Relaxed structures: P21/c TaON(100) on Fd-3m Gd2Ti2O7(100)

2 cells of TaON(100) on 1 of Gd2Ti2O7(100), with [01-1] along [011]; the film is strained by +0.7% and −2.1% in the plane and +0.6% along its normal. The learned potential PET-MAD placed the film on the substrate, for up to three pairs of terminations. DFT then relaxed up to 6 Å on each side of the interface, with the rest of the substrate held and the rest of the film rigid, and the same atoms of each slab alone.

The interface (16 Gd, 32 N, 88 O, 32 Ta and 16 Ti atoms), relaxed in r2SCAN+rVV10:
184
Lattice="7.1646 0 0 0 7.1646 0 0 0 56" pbc="T T F"
O 5.03 2.014 7.064
O 5.033 5.145 7.06
Ti 4.949 3.58 7.969
Gd 5.477 7.16 7.979
O 3.422 3.583 9.097
O 3.854 -0.001 9.31
O 5.863 2.287 9.38
O 5.864 4.877 9.378
O 7.136 7.164 9.807
Gd 3.678 1.801 10.474
Gd 3.675 5.367 10.476
Ti 6.974 1.732 10.655
Ti 6.972 5.425 10.658
O 0.037 3.582 11.433
O 1.577 1.48 11.596
O 1.576 5.686 11.596
O 5.633 1.466 11.842
O 3.62 3.581 11.84
O 5.631 5.698 11.841
O 3.606 7.163 12.354
Ti 1.885 0 12.944
Gd 1.781 3.582 12.966
Gd 5.349 3.583 13.084
Ti 5.394 0 13.186
O 0 0 13.833
O 2.122 1.461 14.301
O 5.043 1.461 14.301
O 0 3.582 14.301
O 2.122 5.704 14.301
O 5.043 5.704 14.301
O 3.582 3.582 14.768
Gd 0 1.791 15.567
Ti 3.582 1.791 15.567
Gd 0 5.373 15.567
Ti 3.582 5.373 15.567
O 3.582 0 16.366
O 0 0 16.834
O 2.122 2.122 16.834
O 5.043 2.122 16.834
O 2.122 5.043 16.834
O 5.043 5.043 16.834
O 0 3.582 17.302
Gd 1.791 0 18.101
Gd 5.373 0 18.101
Ti 1.791 3.582 18.101
Ti 5.373 3.582 18.101
O 3.582 3.582 18.899
O 3.582 0 19.367
O 1.461 2.122 19.367
O 5.704 2.122 19.367
O 1.461 5.043 19.367
O 5.704 5.043 19.367
O 0 0 19.835
Ti 0 1.791 20.634
Gd 3.582 1.791 20.634
Ti 0 5.373 20.634
Gd 3.582 5.373 20.634
O 0 3.582 21.432
O 1.461 1.461 21.9
O 5.704 1.461 21.9
O 3.582 3.582 21.9
O 1.461 5.704 21.9
O 5.704 5.704 21.9
O 3.582 0 22.368
Ti 1.793 0.002 23.036
Gd 1.754 3.595 23.128
Ti 5.434 0.024 23.247
Gd 5.367 3.604 23.245
O 0.018 7.159 23.842
O 2.061 1.479 24.356
O 0.035 3.605 24.388
O 2.061 5.714 24.427
O 5.13 1.493 24.55
O 5.124 5.693 24.596
O 3.609 3.6 24.856
Ti 3.386 1.766 25.555
Ti 3.41 5.45 25.612
Gd 0.089 1.782 25.753
Gd 0.06 5.417 25.768
O 3.627 0.028 26.321
O 0.299 0.016 26.943
O 2.227 2.209 26.854
O 2.343 4.956 27.012
O 7.053 3.585 27.103
Ti 1.375 3.697 28.228
Gd 2.058 0.162 28.304
O 1.943 2.352 29.33
O 1.019 5.052 29.308
O 6.512 2.458 30.016
O 3.139 6.365 30.046
O 0.708 0.281 30.06
O 4.458 4.037 30.062
Ta 1.027 1.926 31.138
Ta 1.415 5.866 31.146
Ta 5.06 2.426 31.224
Ta 4.6 5.534 31.217
N 4.831 0.448 31.826
N 6.554 5.733 31.846
N 2.974 2.167 31.861
N 1.208 3.969 31.869
N 1.28 0.356 32.469
N 6.616 2.127 32.524
N 3.006 5.671 32.471
N 4.86 3.966 32.556
Ta 6.438 0.204 33.174
Ta 3.193 0.542 33.162
Ta 2.832 3.752 33.191
Ta 6.785 4.131 33.204
O 3.622 2.126 34.304
O 1.25 3.346 34.319
O 0.055 5.729 34.299
O 4.83 6.912 34.278
O 0.021 0.973 34.943
O 3.6 4.55 34.949
O 2.416 6.943 34.936
O 6 3.368 34.956
Ta 0.474 2.568 36.059
Ta 4.4 2.907 36.058
Ta 4.056 6.15 36.059
Ta 0.817 6.489 36.058
N 4.203 1.016 36.801
N 2.372 2.768 36.801
N 0.621 4.599 36.801
N 5.955 6.351 36.801
N 0.713 0.919 37.353
N 6.047 2.671 37.352
N 4.295 4.501 37.353
N 2.465 6.254 37.352
Ta 5.849 0.779 38.097
Ta 2.611 1.117 38.096
Ta 2.267 4.361 38.097
Ta 6.193 4.7 38.096
O 4.251 0.367 39.225
O 3.024 2.72 39.225
O 0.668 3.949 39.225
O 6.606 6.302 39.225
O 1.85 0.308 39.845
O 6.652 1.537 39.848
O 5.432 3.89 39.845
O 3.07 5.119 39.848
Ta 7.069 3.138 40.976
Ta 3.83 3.477 40.975
Ta 3.486 6.72 40.976
Ta 0.247 7.059 40.975
N 3.633 1.586 41.718
N 1.802 3.338 41.717
N 0.051 5.169 41.718
N 5.385 6.921 41.717
N 0.143 1.489 42.27
N 5.477 3.241 42.269
N 3.725 5.071 42.27
N 1.895 6.824 42.269
Ta 5.279 1.349 43.013
Ta 2.041 1.687 43.012
Ta 1.697 4.931 43.013
Ta 5.623 5.27 43.012
O 3.673 0.899 44.113
O 2.488 3.297 44.113
O 0.09 4.481 44.113
O 6.07 6.879 44.113
O 1.278 0.892 44.781
O 6.076 2.11 44.782
O 4.86 4.475 44.781
O 2.493 5.692 44.782
Ta 2.882 0.107 45.904
Ta 6.861 0.503 45.904
Ta 6.464 3.689 45.904
Ta 3.278 4.086 45.904
N 4.818 0.305 46.526
N 3.081 2.15 46.527
N 1.235 3.888 46.526
N 6.663 5.732 46.527
N 1.318 0.258 47.27
N 6.708 2.067 47.269
N 4.901 3.84 47.27
N 3.126 5.649 47.269
Ta 4.627 1.838 47.872
Ta 1.546 2.339 47.869
Ta 1.045 5.42 47.872
Ta 5.128 5.921 47.869
O 5.036 0.296 49.02
O 3.09 1.935 49.02
O 1.453 3.878 49.02
O 6.672 5.517 49.02

The strained slab of P21/c TaON(100) alone (32 N, 32 O and 32 Ta atoms), relaxed in r2SCAN+rVV10:
96
Lattice="7.1646 0 0 0 7.1646 0 0 0 32" pbc="T T F"
O 0.934 0.345 6.536
O 6.583 2.412 6.536
O 4.517 3.927 6.536
O 3 5.994 6.536
Ta 0.966 1.873 7.669
Ta 5.055 2.38 7.669
Ta 4.548 5.455 7.669
Ta 1.473 5.962 7.669
N 4.783 0.405 8.273
N 2.941 2.145 8.273
N 1.201 3.987 8.273
N 6.523 5.727 8.273
N 1.255 0.339 9.016
N 6.589 2.09 9.016
N 4.838 3.921 9.016
N 3.006 5.672 9.016
Ta 6.386 0.16 9.64
Ta 3.186 0.541 9.639
Ta 2.804 3.742 9.64
Ta 6.768 4.124 9.639
O 3.599 2.118 10.756
O 1.227 3.33 10.757
O 0.017 5.701 10.756
O 4.809 6.912 10.757
O 7.162 0.948 11.414
O 5.981 3.348 11.414
O 3.58 4.53 11.414
O 2.398 6.93 11.414
Ta 0.453 2.55 12.522
Ta 4.378 2.888 12.521
Ta 4.035 6.132 12.522
Ta 0.796 6.471 12.521
N 4.182 0.998 13.264
N 2.351 2.75 13.264
N 0.6 4.58 13.264
N 5.934 6.332 13.264
N 0.692 0.9 13.816
N 6.026 2.653 13.815
N 4.274 4.483 13.816
N 2.444 6.235 13.815
Ta 5.828 0.76 14.56
Ta 2.59 1.099 14.559
Ta 2.246 4.343 14.56
Ta 6.172 4.681 14.559
O 4.229 0.348 15.688
O 3.003 2.701 15.688
O 0.647 3.931 15.688
O 6.585 6.283 15.688
O 1.828 0.289 16.308
O 6.631 1.519 16.311
O 5.411 3.872 16.308
O 3.049 5.101 16.311
Ta 7.048 3.119 17.439
Ta 3.808 3.458 17.438
Ta 3.465 6.702 17.439
Ta 0.226 7.041 17.438
N 3.612 1.568 18.181
N 1.781 3.32 18.18
N 0.03 5.15 18.181
N 5.364 6.902 18.18
N 0.122 1.471 18.732
N 5.456 3.223 18.732
N 3.704 5.053 18.732
N 1.874 6.805 18.732
Ta 5.258 1.33 19.476
Ta 2.02 1.669 19.475
Ta 1.676 4.913 19.476
Ta 5.602 5.251 19.475
O 3.652 0.881 20.576
O 2.466 3.279 20.576
O 0.069 4.463 20.576
O 6.049 6.861 20.576
O 1.257 0.874 21.244
O 6.054 2.092 21.244
O 4.839 4.456 21.244
O 2.472 5.674 21.244
Ta 2.861 0.088 22.367
Ta 6.84 0.485 22.366
Ta 6.443 3.67 22.367
Ta 3.257 4.067 22.366
N 4.796 0.287 22.989
N 3.06 2.132 22.99
N 1.214 3.869 22.989
N 6.642 5.714 22.99
N 1.297 0.239 23.732
N 6.687 2.049 23.732
N 4.879 3.822 23.732
N 3.105 5.631 23.732
Ta 4.606 1.819 24.335
Ta 1.525 2.321 24.332
Ta 1.024 5.402 24.335
Ta 5.107 5.903 24.332
O 5.014 0.277 25.482
O 3.069 1.916 25.483
O 1.432 3.86 25.482
O 6.651 5.498 25.483

The interface (16 Gd, 32 N, 88 O, 32 Ta and 16 Ti atoms), relaxed in r2SCAN+rVV10:
184
Lattice="7.1646 0 0 0 7.1646 0 0 0 56" pbc="T T F"
O 5.513 2.291 7.1
Gd 5.752 0.437 8.352
Ti 5.379 3.554 8.354
O 6.356 5.143 8.837
O 3.74 3.996 8.955
O 3.885 0.129 9.254
O 1.278 2.473 9.379
O 5.597 2.273 9.628
O 0.008 0.127 9.984
Gd 3.258 2.054 10.217
Ti 7.054 5.514 10.61
Gd 3.554 5.621 10.614
Ti 0.162 1.99 10.66
O 0 3.735 11.511
O 5.591 5.749 11.644
O 1.519 5.792 11.581
O 1.574 1.573 11.839
O 3.566 3.656 11.769
O 5.838 1.506 11.994
O 3.573 7.155 12.387
Gd 5.361 3.546 13.04
Ti 1.835 0.036 13.104
Ti 5.386 0.123 13.082
Gd 1.836 3.604 13.104
O 0 0 13.869
O 2.122 1.461 14.336
O 5.043 1.461 14.336
O 0 3.582 14.336
O 2.122 5.704 14.336
O 5.043 5.704 14.336
O 3.582 3.582 14.804
Gd 0 1.791 15.603
Ti 3.582 1.791 15.603
Gd 0 5.373 15.603
Ti 3.582 5.373 15.603
O 3.582 0 16.402
O 0 0 16.869
O 2.122 2.122 16.869
O 5.043 2.122 16.869
O 2.122 5.043 16.869
O 5.043 5.043 16.869
O 0 3.582 17.337
Gd 1.791 0 18.136
Gd 5.373 0 18.136
Ti 1.791 3.582 18.136
Ti 5.373 3.582 18.136
O 3.582 3.582 18.935
O 3.582 0 19.402
O 1.461 2.122 19.402
O 5.704 2.122 19.402
O 1.461 5.043 19.402
O 5.704 5.043 19.402
O 0 0 19.87
Ti 0 1.791 20.669
Gd 3.582 1.791 20.669
Ti 0 5.373 20.669
Gd 3.582 5.373 20.669
O 0 3.582 21.468
O 1.461 1.461 21.936
O 5.704 1.461 21.936
O 3.582 3.582 21.936
O 1.461 5.704 21.936
O 5.704 5.704 21.936
O 3.582 0 22.403
Gd 1.768 3.647 23.219
Gd 5.401 3.583 23.206
Ti 1.791 7.047 23.205
Ti 5.388 7.136 23.165
O 7.143 7.16 23.933
O 2.134 5.709 24.407
O 5.096 5.663 24.422
O 2.027 1.471 24.545
O 0.003 3.579 24.51
O 5.09 1.471 24.615
O 3.571 3.523 24.823
Gd 7.148 1.611 25.641
Ti 3.459 1.744 25.606
Ti 3.763 5.252 25.734
Gd 6.99 5.32 25.956
O 3.634 7.163 26.291
O 2.152 4.917 26.936
O 4.994 4.865 26.897
O 0.411 0.019 27.078
O 0.066 3.314 27.213
O 2.627 2.182 27.317
Ti 1.565 3.552 28.044
Gd 2.326 6.945 28.07
O 1.512 5.143 29.364
O 0.792 2.799 29.837
O 2.495 1.047 29.986
O 6.016 4.555 29.963
O 4.292 6.514 29.954
Ta 0.561 4.56 30.924
Ta 4.091 0.873 31.178
Ta 0.94 1.38 31.183
Ta 4.572 4.935 31.157
N 6.09 1.162 31.723
N 4.287 2.935 31.715
N 2.546 4.746 31.841
N 0.713 6.534 31.757
N 0.772 2.984 32.379
N 2.504 1.107 32.482
N 6.08 4.715 32.479
N 4.359 6.556 32.494
Ta 5.937 2.793 33.09
Ta 2.706 3.134 33.116
Ta 2.325 6.319 33.13
Ta 6.291 6.702 33.12
O 6.732 1.151 34.205
O 4.341 2.349 34.215
O 0.742 5.918 34.239
O 3.122 4.716 34.266
O 1.913 2.375 34.879
O 6.686 3.553 34.871
O 5.504 5.965 34.892
O 3.097 7.135 34.888
Ta 3.556 1.569 35.993
Ta 0.316 1.908 35.992
Ta 7.138 5.151 35.993
Ta 3.899 5.49 35.992
N 0.12 0.018 36.735
N 5.454 1.77 36.734
N 3.702 3.6 36.735
N 1.871 5.352 36.734
N 1.964 1.672 37.286
N 0.212 3.502 37.286
N 5.546 5.255 37.286
N 3.795 7.085 37.286
Ta 5.693 0.119 38.029
Ta 5.348 3.362 38.03
Ta 2.11 3.701 38.029
Ta 1.766 6.944 38.03
O 6.105 1.721 39.158
O 3.75 2.95 39.158
O 2.523 5.303 39.158
O 0.168 6.532 39.158
O 2.569 0.538 39.781
O 1.349 2.891 39.779
O 6.151 4.12 39.781
O 4.931 6.473 39.779
Ta 2.986 2.139 40.909
Ta 6.911 2.478 40.908
Ta 6.568 5.721 40.909
Ta 3.329 6.06 40.908
N 6.715 0.588 41.651
N 4.884 2.34 41.651
N 3.132 4.17 41.651
N 1.302 5.922 41.651
N 3.225 0.49 42.203
N 1.394 2.242 42.202
N 6.807 4.072 42.203
N 4.976 5.825 42.202
Ta 1.196 0.35 42.947
Ta 5.123 0.688 42.946
Ta 4.779 3.932 42.947
Ta 1.54 4.271 42.946
O 5.569 2.298 44.047
O 3.172 3.482 44.047
O 1.987 5.88 44.047
O 6.754 7.065 44.047
O 1.992 1.111 44.715
O 0.777 3.476 44.714
O 5.575 4.693 44.715
O 4.36 7.058 44.714
Ta 2.381 2.69 45.838
Ta 6.36 3.087 45.837
Ta 5.963 6.272 45.838
Ta 2.778 6.669 45.837
N 6.162 1.151 46.46
N 4.317 2.889 46.46
N 2.58 4.733 46.46
N 0.735 6.471 46.46
N 2.625 1.068 47.202
N 0.817 2.841 47.203
N 6.208 4.65 47.202
N 4.4 6.423 47.203
Ta 0.544 0.839 47.805
Ta 4.627 1.34 47.802
Ta 4.127 4.421 47.805
Ta 1.045 4.923 47.802
O 6.171 0.936 48.954
O 4.535 2.879 48.953
O 2.589 4.518 48.954
O 0.952 6.461 48.953
